Relaxed crystal structures

NaLiGeO3 (Cc), relaxed in r2SCAN:
{"group": "Cc", "cell": {"a": 10.182, "b": 5.76, "c": 4.935, "beta": 90.01}, "sites": [["Na", "4a", 0.172, 0.3272, 0.98], ["Li", "4a", 0.831, 0.3505, 1.0147], ["Ge", "4a", -0.0047, 0.1712, 0.5046], ["O", "4a", 0.1527, 0.2729, 0.4558], ["O", "4a", 0.8675, 0.3401, 0.3971], ["O", "4a", 0.9756, 0.1187, 0.8656]]}

NaLiGeO3 (P21), relaxed in r2SCAN:
{"group": "P2_1", "cell": {"a": 5.769, "b": 4.917, "c": 5.82, "beta": 118.87}, "sites": [["Na", "2a", 0.3455, 0.465, 0.8185], ["Li", "2a", 0.6597, 0.4988, 0.4974], ["Ge", "2a", 0.0141, 0.4903, 0.1758], ["O", "2a", 0.3134, 0.3814, 0.4214], ["O", "2a", 0.7357, 0.4404, 0.2078], ["O", "2a", 0.0398, 0.8538, 0.1357]]}

NaLiGeO3 (Cm), relaxed in r2SCAN:
{"group": "Cm", "cell": {"a": 5.888, "b": 10.311, "c": 4.945, "beta": 91.78}, "sites": [["Na", "4b", 0.325, 0.1698, 0.995], ["Li", "4b", 0.629, 0.1773, 0.5238], ["Ge", "2a", 0.1528, 0, 0.5102], ["Ge", "2a", 0.8158, 0, 0.9955], ["O", "4b", 0.2889, 0.1461, 0.452], ["O", "4b", 0.6825, 0.1406, 0.9004], ["O", "2a", 0.0991, 0, 0.8691], ["O", "2a", 0.8675, 0, 0.3596]]}

Li2Mg2GeO5 (Cmc21), relaxed in r2SCAN:
{"group": "Cmc2_1", "cell": {"a": 16.19, "b": 5.595, "c": 4.89}, "sites": [["Li", "8b", 0.1046, 0.3384, 0], ["Mg", "8b", 0.1999, 0.1637, 0.5007], ["Ge", "4a", 0, 0.1755, 0.4941], ["O", "8b", 0.0896, 0.321, 0.4024], ["O", "8b", 0.1988, 0.172, 0.9017], ["O", "4a", 0, 0.1269, 0.8601]]}

Li3GeBO5 (P21), relaxed in PBE:
{"group": "P2_1", "cell": {"a": 8.372, "b": 4.686, "c": 4.933, "beta": 106.94}, "sites": [["Li", "2a", 0.0846, 0.4956, 0.4457], ["Li", "2a", 0.2899, 0.494, 0.0737], ["Li", "2a", 0.4992, 0.5002, 0.6715], ["B", "2a", 0.9146, 0.4866, 0.8945], ["Ge", "2a", 0.7103, 0.5243, 0.2924], ["O", "2a", 0.0536, 0.3087, 0.071], ["O", "2a", 0.8895, 0.4079, 0.5876], ["O", "2a", 0.7532, 0.4179, 0.9624], ["O", "2a", 0.5162, 0.403, 0.3017], ["O", "2a", 0.2848, 0.3955, 0.6962]]}

Li2GeO3 (Aem2), relaxed in PBE:
{"group": "Aem2", "cell": {"a": 5.612, "b": 9.927, "c": 4.93}, "sites": [["Li", "8d", 0.3363, 0.0845, 0], ["Ge", "4c", 0.1783, 0.25, 0.4883], ["O", "8d", 0.3213, 0.1026, 0.3943], ["O", "4c", 0.1313, 0.25, 0.8592]]}

NaLiGeO3 (C2), relaxed in PBE:
{"group": "C2", "cell": {"a": 10.559, "b": 5.087, "c": 5.823, "beta": 89.38}, "sites": [["Na", "4c", 0.0855, 0.978, 0.1912], ["Li", "4c", 0.0874, 0.5068, 0.836], ["Ge", "4c", 0.2424, 0.4876, 0.3262], ["O", "4c", 0.1002, 0.4455, 0.1811], ["O", "4c", 0.1208, 0.8764, 0.8064], ["O", "4c", 0.2694, 0.8415, 0.3839]]}

NaLiGeO3 (C2), relaxed in r2SCAN:
{"group": "C2", "cell": {"a": 10.495, "b": 4.984, "c": 5.715, "beta": 89.27}, "sites": [["Na", "4c", 0.083, 0.978, 0.1946], ["Li", "4c", 0.0878, 0.5069, 0.8376], ["Ge", "4c", 0.2417, 0.4925, 0.3253], ["O", "4c", 0.099, 0.4489, 0.1844], ["O", "4c", 0.1224, 0.881, 0.8092], ["O", "4c", 0.268, 0.8475, 0.3832]]}

NaLiGeO3 (Pc), relaxed in r2SCAN:
{"group": "Pc", "cell": {"a": 5.789, "b": 5.664, "c": 4.969, "beta": 115.68}, "sites": [["Na", "2a", 0.324, 0.303, 0.142], ["Li", "2a", 0.6661, 0.3303, 0.8412], ["Ge", "2a", 0.9806, 0.1778, 0.489], ["O", "2a", 0.2906, 0.2757, 0.6013], ["O", "2a", 0.7361, 0.3521, 0.2539], ["O", "2a", 0.9401, 0.1153, 0.8248]]}

NaLiGeO3 (Cm), relaxed in r2SCAN:
{"group": "Cm", "cell": {"a": 4.901, "b": 10.652, "c": 5.82, "beta": 90.59}, "sites": [["Na", "4b", 0.995, 0.1634, 0.32], ["Li", "4b", 0.5307, 0.1658, 0.6692], ["Ge", "2a", 0.5179, 0, 0.1769], ["Ge", "2a", 1.0127, 0, 0.8227], ["O", "4b", 0.4579, 0.1343, 0.3303], ["O", "4b", 0.9288, 0.1427, 0.7009], ["O", "2a", 0.8768, 0, 0.1085], ["O", "2a", 0.3781, 0, 0.8857]]}

NaLiGeO3 (Cc), relaxed in PBE:
{"group": "Cc", "cell": {"a": 10.398, "b": 6.39, "c": 5.645, "beta": 125.49}, "sites": [["Na", "4a", 0.355, 0.8951, 0.02], ["Li", "4a", 0.6878, 0.9786, 0.0271], ["Ge", "4a", 0.0149, 0.9085, 0.0872], ["O", "4a", 0.1339, 0.0448, 0.9864], ["O", "4a", 0.8403, 1.0466, 0.9465], ["O", "4a", 0.0213, 0.6398, 1.04]]}

LiAgGeO3 (P21), relaxed in PBE:
{"group": "P2_1", "cell": {"a": 5.949, "b": 5.094, "c": 5.822, "beta": 118.65}, "sites": [["Ag", "2a", 0.3965, 0.485, 0.8438], ["Li", "2a", 0.6644, 0.5084, 0.504], ["Ge", "2a", 0.0249, 0.4924, 0.181], ["O", "2a", 0.3224, 0.3826, 0.4223], ["O", "2a", 0.7659, 0.4383, 0.2396], ["O", "2a", 0.0484, 0.8459, 0.1353]]}
